Relaxed structures from a DFT study of the aqueous equilibrium [Ce(C2H3O2)(H2O)7]²⁺ ⇌ [Ce(C2H3O2)(OH)(H2O)5]⁺ + H2O + H⁺; ligand, in any protonation state: acetate

They can include metastable forms and fragments. Learned potentials proposed many of the starting structures.

A dissolved species (2 C, 1 Ce, 15 H and 8 O atoms, charge +2, doublet), relaxed in B3LYP-D4 in a continuum of water:
26
pbc="F F F"
Ce -0.057 -0.404 0.268
O 0.618 2.014 0.374
C 0.145 2.314 -0.771
C 0.339 3.699 -1.325
O -0.457 1.427 -1.454
H -0.43 3.939 -2.072
H 0.343 4.444 -0.518
H 1.325 3.731 -1.82
O -0.329 -2.864 0.961
O -2.573 -0.15 0.589
O 2.149 -0.888 1.523
O 1.858 -0.7 -1.426
O -1.175 -1.563 -1.764
O -0.384 0.232 2.745
H -0.931 -3.443 0.468
H 0.466 -3.395 1.131
H -3.166 -0.605 -0.03
H -2.959 -0.279 1.47
H 2.065 -1.038 2.478
H 2.721 -1.601 1.197
H 2.51 -1.4 -1.262
H 1.587 -0.81 -2.351
H -0.726 -2.358 -2.093
H -1.275 -0.989 -2.54
H -0.848 -0.402 3.315
H -0.815 1.087 2.908

A dissolved species (2 C, 1 Ce, 15 H and 8 O atoms, charge +2, doublet), relaxed in B3LYP-D4 in a continuum of water:
26
pbc="F F F"
Ce -0.311 -0.024 0.267
O 0.338 -0.73 -2.058
C 1.158 0.231 -2.226
C 1.959 0.322 -3.496
O 1.315 1.091 -1.302
H 2.341 1.339 -3.652
H 2.817 -0.366 -3.408
H 1.356 -0.003 -4.356
O -0.872 -2.559 0.123
O -2.785 -0.318 -0.391
O 1.014 1.712 1.661
O -1.345 -0.3 2.632
O -1.469 2.273 0.048
O 1.694 -1.26 1.239
H 1.053 1.559 2.619
H -0.16 -3.118 -0.229
H -0.727 -0.501 3.354
H -3.124 -1.225 -0.325
H -1.061 2.964 0.594
H 1.587 -2.177 1.538
H -1.143 -2.984 0.952
H -2.427 2.381 0.159
H -1.897 0.426 2.963
H 2.228 -0.818 1.918
H -3.474 0.247 -0.007
H 1.935 1.84 1.383

A dissolved species (2 C, 1 Ce, 17 H and 9 O atoms, charge +2, doublet), relaxed in B3LYP-D4 in a continuum of water:
29
pbc="F F F"
Ce -0.44 0.108 0.047
O 1.434 0.832 -1.495
C 2.23 -0.105 -1.161
C 3.617 -0.159 -1.744
O 1.859 -0.973 -0.312
H 4.009 -1.185 -1.733
H 3.63 0.25 -2.763
H 4.274 0.468 -1.118
O -0.534 2.716 0.13
O 1.216 0.972 1.866
O -0.285 -1.988 1.565
O -2.015 1.087 -1.782
O -0.615 -1.699 -1.832
O -2.77 -1.155 0.071
O -1.869 0.796 2.128
H 0.029 3.075 0.834
H -1.409 3.109 0.277
H 0.857 1.042 2.765
H 1.996 0.401 1.944
H 0.625 -2.28 1.738
H -0.691 -1.892 2.442
H -1.625 1.803 -2.308
H -2.326 0.435 -2.43
H 0.115 -2.337 -1.826
H -1.426 -2.231 -1.797
H -2.734 -1.984 0.575
H -3.476 -0.638 0.49
H -1.486 1.452 2.731
H -2.189 0.079 2.697

A dissolved species (2 C, 1 Ce, 13 H and 7 O atoms, charge +2, doublet), relaxed in B3LYP-D4 in a continuum of water:
23
pbc="F F F"
Ce 0.342 -0.236 0.208
O -1.984 -0.409 -0.697
C -1.769 0.369 -1.683
C -2.851 0.627 -2.694
O -0.62 0.899 -1.823
H -2.743 1.627 -3.136
H -3.846 0.504 -2.246
H -2.743 -0.116 -3.503
O 1.636 -2.178 -0.747
O 2.132 -0.553 2.036
O 2.061 1.531 -0.389
O -0.386 1.608 1.787
O -0.893 -1.678 1.889
H -1.86 -1.612 1.939
H 2.279 0.176 2.66
H 2.502 -2.007 -1.154
H 0.237 2.331 1.969
H 2.988 1.406 -0.129
H 3.017 -0.834 1.753
H -0.581 -1.722 2.807
H 1.757 -2.97 -0.198
H 2.083 1.877 -1.295
H -0.761 1.361 2.647

A dissolved species (2 C, 1 Ce, 17 H and 9 O atoms, charge +2, doublet), relaxed in B3LYP-D4 in a continuum of water:
29
pbc="F F F"
Ce 0.302 0.229 0.185
O -2.195 0.508 -0.075
C -2.332 -0.436 -0.92
C -3.658 -0.652 -1.6
O -1.336 -1.162 -1.22
H -4.49 -0.37 -0.941
H -3.69 0.002 -2.488
H -3.764 -1.692 -1.937
O 2.182 -0.318 1.928
O 1.635 -1.655 -1.022
O -0.423 -1.907 1.515
O 0.233 2.815 0.377
O 0.125 1.217 -2.228
O 2.632 1.198 -0.603
O -0.518 0.931 2.565
H 2.852 -0.958 1.638
H -0.848 0.167 3.064
H 2.993 0.793 -1.408
H 0.136 0.556 -2.937
H 1.085 3.267 0.27
H 2.485 -1.889 -0.616
H 0.303 -2.401 1.927
H 3.332 1.103 0.062
H 0.824 1.85 -2.457
H 0.148 1.34 3.141
H -0.867 -2.542 0.93
H -0.147 3.168 1.197
H 1.156 -2.494 -1.112
H 1.845 -0.668 2.768

A dissolved species (2 C, 1 Ce, 17 H and 9 O atoms, charge +2, doublet), relaxed in B3LYP-D4 in a continuum of water:
29
pbc="F F F"
Ce -0.157 -0.587 -0.141
O 0.286 1.726 0.289
C 1.217 2.461 0.773
C 0.966 3.952 0.795
O 2.302 2.001 1.208
H 1.774 4.491 1.306
H 0.004 4.16 1.289
H 0.884 4.314 -0.243
O -1.125 0.611 -2.216
O -1.631 -2.344 -1.389
O 1.395 -1.185 -2.107
O -0.388 -0.622 2.44
O -2.587 0.065 0.483
O 0.474 -3.001 0.581
O 2.237 -0.605 0.797
H -1.863 0.2 -2.693
H -1.383 1.537 -2.086
H -2.349 -1.993 -1.938
H -1.161 -2.975 -1.958
H 1.992 -1.94 -1.985
H 0.958 -1.336 -2.961
H -0.701 -1.453 2.831
H -0.957 0.069 2.816
H -3.209 0.125 -0.26
H -3.035 -0.481 1.149
H 1.017 -3.078 1.382
H -0.26 -3.623 0.705
H 2.383 0.372 0.98
H 2.916 -0.861 0.155

A dissolved species (2 C, 1 Ce, 19 H and 10 O atoms, charge +2, doublet), relaxed in B3LYP-D4 in a continuum of water:
32
pbc="F F F"
Ce 0.47 0.508 0.157
O -1.531 -0.761 -0.56
C -1.792 -2.007 -0.631
C -3.171 -2.403 -1.106
O -0.946 -2.901 -0.341
H -3.256 -2.159 -2.178
H -3.936 -1.816 -0.576
H -3.354 -3.476 -0.968
O 0.736 1.143 -2.341
O 1.308 -1.568 -1.227
O -1.481 2.069 -0.649
O 1.099 3.028 0.368
O -1.093 1.083 2.174
O 1.892 0.987 2.32
O 0.382 -1.59 1.705
O 3.059 0.575 -0.308
H 0.919 0.358 -2.882
H -0.066 1.537 -2.719
H 2.152 -1.924 -0.91
H 0.628 -2.239 -0.981
H -1.767 2.756 -0.027
H -2.246 1.479 -0.755
H 1.21 3.524 -0.459
H 1.914 3.179 0.872
H -1.167 0.334 2.787
H -2.005 1.284 1.91
H 1.393 0.921 3.15
H 2.659 0.405 2.439
H 1.256 -1.946 1.929
H -0.029 -2.253 1.102
H 3.29 0.461 -1.244
H 3.474 1.413 -0.048

A dissolved species (2 C, 1 Ce, 17 H and 9 O atoms, charge +2, doublet), relaxed in B3LYP-D4 in a continuum of water:
29
pbc="F F F"
Ce 0.327 0.215 -0.28
O -1.925 -0.931 -0.288
C -1.921 -1.208 0.955
C -3.112 -1.893 1.572
O -0.926 -0.88 1.672
H -3.894 -1.135 1.743
H -2.852 -2.35 2.536
H -3.522 -2.647 0.885
O 2.882 0.029 -0.864
O -1.065 1.532 -2.026
O 0.56 -0.93 -2.61
O 1.651 0.665 1.897
O 1.11 -2.261 0.052
O 1.455 2.539 -0.705
O -1.112 2.026 0.935
H 3.446 -0.299 -0.146
H 3.085 -0.535 -1.627
H -1.844 1.048 -2.345
H -0.588 1.802 -2.827
H 0.753 -1.879 -2.543
H -0.235 -0.87 -3.162
H 2.035 1.554 1.964
H 1.128 0.55 2.706
H 0.873 -2.606 0.928
H 2.067 -2.399 -0.028
H 1.175 3.274 -0.137
H 2.42 2.496 -0.619
H -0.853 2.194 1.854
H -1.119 2.898 0.509

A dissolved species (2 C, 1 Ce, 15 H and 8 O atoms, charge +2, doublet), relaxed in B3LYP-D4 in a continuum of water:
26
pbc="F F F"
Ce -0.43 0.042 -0.254
O 1.081 -1.565 0.961
C 2.076 -0.769 1
C 3.346 -1.181 1.694
O 1.978 0.386 0.481
H 4.211 -0.651 1.274
H 3.491 -2.268 1.639
H 3.256 -0.901 2.758
O 0.104 2.549 -0.575
O -1.177 -1.884 -1.788
O -2.542 1.11 -1.263
O -0.861 1.22 1.985
O 0.986 0.035 -2.422
O -2.098 -1.408 1.071
H 1.038 2.774 -0.434
H -0.121 2.918 -1.444
H -2.049 -2.281 -1.631
H -1.094 -1.803 -2.751
H -3.31 0.533 -1.407
H -2.897 1.917 -0.857
H -1.665 0.993 2.479
H -0.806 2.189 1.999
H 0.512 0.088 -3.267
H 1.658 0.734 -2.459
H -1.744 -1.781 1.894
H -2.942 -0.997 1.316

A dissolved species (2 C, 1 Ce, 13 H and 7 O atoms, charge +2, doublet), relaxed in B3LYP-D4 in a continuum of water:
23
pbc="F F F"
Ce 0.159 -0.477 0.046
O 0.767 1.936 -0.221
C 0.075 2.092 -1.278
C -0.023 3.445 -1.926
O -0.561 1.1 -1.761
H 0.905 4.015 -1.78
H -0.26 3.354 -2.995
H -0.842 3.997 -1.436
O 1.387 0.128 2.198
O 0.109 -2.674 1.415
O 2.205 -1.579 -0.984
O -1.913 -0.008 1.416
O -1.529 -1.834 -1.294
H -0.472 -2.704 2.192
H 3.037 -1.56 -0.483
H -2.702 -0.556 1.274
H -1.969 -2.587 -0.867
H 1.186 -0.364 3.01
H 1.418 1.064 2.457
H 0.96 -3.034 1.715
H -2.229 -1.351 -1.763
H 2.12 -2.489 -1.313
H -1.827 0.087 2.378

A dissolved species (2 C, 1 Ce, 17 H and 9 O atoms, charge +2, doublet), relaxed in B3LYP-D4 in a continuum of water:
29
pbc="F F F"
Ce -0.285 -0.704 0.082
O 0.146 1.693 0.085
C 1.137 2.393 -0.316
C 1.084 3.886 -0.094
O 2.158 1.881 -0.854
H 1.536 4.099 0.89
H 0.047 4.25 -0.077
H 1.668 4.418 -0.857
O 0.798 -2.962 -0.502
O -2.056 -2.57 0.486
O 0.95 -0.234 -2.149
O -2.286 0.412 1.308
O 2.225 -0.454 0.678
O -2.055 -0.471 -1.771
O 0.025 -1.389 2.535
H 1.541 0.507 -1.871
H 2.474 0.327 0.132
H -2.41 1.351 1.094
H -1.854 0.185 -2.458
H -1.916 -3.094 1.291
H 0.204 -3.643 -0.855
H 0.794 -1.009 2.99
H 1.567 -2.956 -1.096
H 1.54 -0.945 -2.445
H -3.163 0.008 1.209
H -0.728 -1.245 3.131
H -2.958 -0.269 -1.478
H -2.983 -2.287 0.526
H 2.801 -1.177 0.386

A dissolved species (2 C, 1 Ce, 17 H and 9 O atoms, charge +2, doublet), relaxed in B3LYP-D4 in a continuum of water:
29
pbc="F F F"
Ce -0.297 -0.711 0.085
O 0.209 1.67 0.149
C 1.213 2.355 -0.247
C 1.184 3.843 0.009
O 2.212 1.831 -0.815
H 1.301 4.013 1.093
H 0.208 4.258 -0.283
H 1.992 4.36 -0.523
O 0.725 -2.977 -0.561
O -2.103 -2.533 0.5
O 0.937 -0.229 -2.143
O -2.279 0.432 1.319
O 2.23 -0.537 0.661
O -2.064 -0.427 -1.766
O -0.012 -1.388 2.544
H 1.549 0.49 -1.854
H 2.492 0.247 0.124
H -2.343 1.39 1.176
H -1.774 0.098 -2.529
H -2.95 -2.414 0.041
H 1.439 -2.998 -1.218
H 0.845 -1.163 2.942
H 0.102 -3.671 -0.829
H 1.505 -0.949 -2.458
H -3.169 0.085 1.149
H -0.681 -1.05 3.161
H -2.914 -0.043 -1.497
H -2.337 -2.713 1.425
H 2.781 -1.27 0.345

A dissolved species (2 C, 1 Ce, 15 H and 8 O atoms, charge +2, doublet), relaxed in B3LYP-D4 in a continuum of water:
26
pbc="F F F"
Ce -0.296 0.428 0.441
O 0.575 -1.552 -0.569
C 0.751 -2.048 -1.738
C 1.605 -3.292 -1.827
O 0.263 -1.542 -2.779
H 1.592 -3.721 -2.837
H 1.261 -4.037 -1.094
H 2.641 -3.026 -1.559
O 2.149 1.094 0.545
O -0.687 -1.339 2.254
O -2.816 0.627 0.681
O -0.537 2.967 0.043
O -0.966 0.65 -1.982
O -0.105 1.574 2.755
H 2.369 1.981 0.872
H -0.966 -2.22 1.957
H -0.664 1.436 -2.462
H 0.469 1.156 3.417
H -1.386 3.255 -0.331
H -3.175 0.817 1.564
H -0.528 -0.144 -2.418
H -1.238 -1.134 3.026
H 0.153 2.509 2.743
H -3.288 1.222 0.075
H 2.684 0.97 -0.256
H 0.14 3.371 -0.524
